Relaxed surfaces of CoAlB2O6 (P2/c)

Miller indices refer to the conventional cell with roughly a = 5.2 Å, b = 4.5 Å, c = 6.9 Å, beta = 102.2°. A slab's termination, or an adsorbate's site, needn't be the most stable one. Unless it was free, the lattice is the bulk crystal's, which may come from another functional.

A (11-2) slab (8 Al, 16 B, 8 Co and 48 O atoms), relaxed in r2SCAN:
80
Lattice="6.8885 0 0 0.0042 8.918 0 0 0 23.3006" pbc="T T F"
O 2.649 5.93 7.026
O 6.114 7.446 7.029
O 2.661 1.456 7.051
O 6.086 3.005 7.052
O 5.163 0.863 7.706
B 1.766 2.183 7.727
B 5.209 2.268 7.741
O 1.713 3.594 7.682
O 5.182 5.363 7.689
B 1.74 6.633 7.731
B 5.185 6.757 7.717
O 1.746 8.023 7.706
Al 3.422 0.096 7.943
Al 6.858 4.369 7.937
Co 3.432 4.499 7.866
Co 6.889 8.876 7.877
O 0.819 5.956 8.55
O 4.26 7.42 8.547
O 0.854 1.559 8.604
O 4.298 2.917 8.604
O 6.635 3.763 9.648
O 3.174 5.166 9.574
O 6.609 8.237 9.592
O 3.18 0.685 9.663
O 5.71 5.836 10.34
Co 0.556 6.68 10.335
Al 4.016 6.718 10.321
B 2.26 0.006 10.428
B 5.707 0.021 10.39
O 5.734 1.385 10.367
Al 0.577 2.212 10.352
Co 4.008 2.246 10.376
O 2.279 3.087 10.359
B 2.285 4.453 10.353
B 5.724 4.46 10.395
O 2.281 7.551 10.351
O 1.397 5.149 11.137
O 1.365 0.686 11.204
O 4.814 3.803 11.175
O 4.838 8.228 11.165
O 0.291 2.9 12.125
O 3.74 6.017 12.097
O 0.271 7.392 12.136
O 3.708 1.553 12.164
B 2.82 2.25 12.948
B 6.269 2.243 12.906
O 2.826 3.615 12.942
Co 1.097 4.456 12.925
Al 4.528 4.49 12.949
O 6.259 5.318 12.934
B 2.845 6.696 12.872
B 6.286 6.681 12.91
O 2.827 8.07 12.949
Co 4.549 0.023 12.966
O 6.283 0.866 12.96
Al 1.093 8.903 12.98
O 1.925 6.018 13.638
O 1.931 1.536 13.727
O 5.358 2.94 13.652
O 5.388 7.384 13.708
O 0.807 3.786 14.697
O 4.251 5.143 14.697
O 4.286 0.747 14.751
O 0.849 8.201 14.753
Co 1.672 2.204 15.435
Al 5.135 2.333 15.363
Al 1.682 6.607 15.357
Co 5.109 6.745 15.424
B 3.365 0.07 15.569
O 6.811 1.339 15.612
O 3.391 3.109 15.618
B 6.784 4.435 15.56
B 3.339 4.52 15.574
O 6.83 5.84 15.595
O 3.363 7.598 15.594
B 6.813 8.864 15.584
O 5.907 3.697 16.249
O 2.444 5.247 16.249
O 2.456 0.772 16.275
O 5.884 8.175 16.272

A (100) slab (4 Al, 8 B, 4 Co and 24 O atoms), relaxed in r2SCAN with the first 20 atoms held:
40
Lattice="4.4624 0 0 0 6.8756 0 0 0 23.2975" pbc="T T F"
O 3.772 3.156 9.59
O 0.691 6.594 9.59
Al 2.231 0.552 10.373
B 0.017 2.271 10.373
O 1.388 2.271 10.373
Al 2.231 3.99 10.373
O 3.074 5.709 10.373
B 4.446 5.709 10.373
O 3.772 1.387 11.157
O 0.691 4.824 11.157
O 1.549 0.28 12.14
O 2.914 3.718 12.14
Co 0 1.105 12.938
O 0.865 2.824 12.938
B 2.247 2.824 12.938
Co 0 4.543 12.938
B 2.216 6.262 12.938
O 3.597 6.262 12.938
O 2.914 1.93 13.737
O 1.549 5.367 13.737
O 2.972 2.634 7.056
O 1.49 6.072 7.056
O 0.873 1.693 7.692
O 3.589 5.131 7.692
B 2.281 1.722 7.763
B 2.181 5.159 7.763
Co 4.425 3.407 7.88
Co 0.038 6.845 7.88
O 2.908 0.829 8.629
O 1.554 4.267 8.629
O 0.718 0.831 14.784
O 3.744 4.269 14.784
Al 2.311 1.663 15.434
Al 2.151 5.101 15.434
B 4.407 3.338 15.627
B 0.055 6.775 15.627
O 1.345 3.35 15.658
O 3.117 6.788 15.658
O 3.672 2.454 16.313
O 0.79 5.892 16.313

A (10-2) slab (8 Al, 16 B, 8 Co and 48 O atoms), relaxed in r2SCAN with the first 36 atoms held:
80
Lattice="4.4624 0 0 0 11.2712 0 0 0 25.9373" pbc="T T F"
O 0.865 0.712 10.623
B 2.247 0.712 10.623
Al 2.231 3.529 10.623
B 2.216 6.347 10.623
O 3.597 6.347 10.623
Al 2.231 9.165 10.623
O 2.914 1.809 11.106
O 1.549 7.444 11.106
O 0.691 3.161 11.707
O 3.772 8.797 11.707
Co 0 1.423 12.188
O 3.074 4.241 12.188
B 4.446 4.241 12.188
Co 0 7.059 12.188
B 0.017 9.876 12.188
O 1.388 9.876 12.188
O 0.691 5.321 12.669
O 3.772 10.956 12.669
O 1.549 1.038 13.269
O 2.914 6.673 13.269
B 2.216 2.135 13.752
O 3.597 2.135 13.752
Al 2.231 4.952 13.752
O 0.865 7.77 13.752
B 2.247 7.77 13.752
Al 2.231 10.588 13.752
O 1.549 3.232 14.236
O 2.914 8.867 14.236
O 3.772 4.584 14.836
O 0.691 10.22 14.836
O 3.074 0.028 15.317
B 4.446 0.028 15.317
Co 0 2.846 15.317
B 0.017 5.664 15.317
O 1.388 5.664 15.317
Co 0 8.482 15.317
O 2.569 3.555 6.904
O 1.893 9.191 6.904
B 2.07 4.759 7.345
B 2.393 10.395 7.345
O 0.735 4.852 7.514
O 3.727 10.488 7.514
O 1.611 0.318 7.676
Al 2.266 2.033 7.735
O 2.851 5.954 7.676
Al 2.196 7.669 7.735
O 3.869 1.721 8.459
O 0.594 7.356 8.459
B 0.019 2.827 9.028
Co 4.427 5.614 8.98
B 4.443 8.462 9.028
Co 0.035 11.25 8.98
O 1.38 2.757 9.137
O 3.083 8.393 9.137
O 3.743 3.872 9.494
O 0.719 9.508 9.494
O 1.547 5.264 10.092
O 2.915 10.899 10.092
O 0.694 1.102 15.793
O 3.768 6.738 15.793
O 2.929 2.466 16.397
O 1.534 8.102 16.397
O 0.86 3.569 16.837
O 3.603 9.205 16.837
B 2.237 3.519 16.898
B 2.225 9.155 16.898
Al 2.272 0.769 16.952
Al 2.191 6.405 16.952
O 2.843 4.631 17.425
O 1.619 10.266 17.425
O 3.781 0.433 18.083
O 0.682 6.069 18.083
Co 4.419 4.301 18.256
Co 0.043 9.936 18.256
O 1.437 1.427 18.377
O 3.026 7.063 18.377
B 0.117 1.537 18.491
B 4.346 7.172 18.491
O 4.029 2.718 18.973
O 0.434 8.353 18.973

A (20-1) slab (8 Al, 16 B, 8 Co and 48 O atoms), relaxed in r2SCAN with the first 32 atoms held:
80
Lattice="4.4624 0 0 0 13.6472 0 0 0 25.6506" pbc="T T F"
Al 2.231 2.733 10.887
Co 0 9.557 10.887
O 0.691 5.441 11.139
O 1.549 12.279 11.129
O 3.074 4.326 11.533
B 4.446 4.326 11.533
B 2.216 11.15 11.533
O 3.597 11.15 11.533
O 0.691 3.212 11.927
O 1.549 10.021 11.937
Al 2.231 5.919 12.179
Co 0 12.743 12.179
O 2.914 1.817 12.422
O 3.772 8.626 12.431
O 0.865 0.688 12.825
B 2.247 0.688 12.825
B 0.017 7.512 12.825
O 1.388 7.512 12.825
O 3.772 6.397 13.219
O 2.914 13.207 13.229
Co 0 2.281 13.471
Al 2.231 9.105 13.471
O 1.549 5.003 13.714
O 0.691 11.812 13.724
B 2.216 3.874 14.118
O 3.597 3.874 14.118
O 3.074 10.698 14.118
B 4.446 10.698 14.118
O 1.549 2.745 14.521
O 0.691 9.583 14.511
Co 0 5.467 14.764
Al 2.231 12.29 14.764
O 2.864 2.93 7.293
O 0.744 1.719 7.505
B 2.136 1.857 7.607
Co 4.274 13.621 7.731
O 2.724 0.707 8.117
Co 4.354 3.23 8.377
O 3.375 12.061 8.516
O 1.026 12.622 8.515
O 1.445 5.936 8.594
B 2.139 4.838 8.925
O 3.546 4.858 8.874
B 0.14 11.546 8.877
O 1.52 3.671 9.388
O 0.609 10.46 9.409
Al 2.305 13.223 9.646
Co 0.021 6.352 9.682
O 3.778 2.277 9.872
O 2.975 9.086 9.91
O 0.882 7.97 10.173
B 2.284 7.989 10.229
B 0.044 1.169 10.263
O 1.401 1.161 10.259
O 3.806 0.046 10.629
O 2.906 6.822 10.682
O 2.85 8.201 14.966
O 3.757 1.418 15.085
B 2.205 7.078 15.352
O 1.343 0.224 15.479
B 4.413 0.206 15.465
O 0.841 7.035 15.471
O 2.935 5.958 15.721
O 3.681 12.809 15.742
Al 2.145 1.787 15.938
Co 4.36 8.705 15.981
O 1.684 11.191 16.25
O 0.681 4.58 16.46
B 0.104 3.337 16.846
B 2.11 10.097 16.815
O 3.173 3.37 16.929
Al 2.332 4.95 17.05
O 3.419 9.71 17.042
O 0.86 2.285 17.112
O 1.249 8.993 17.262
O 2.405 6.214 18.258
Al 1.315 7.798 18.56
O 0.098 6.756 19.106
B 3.267 7.003 19.104
O 2.632 8.064 19.636
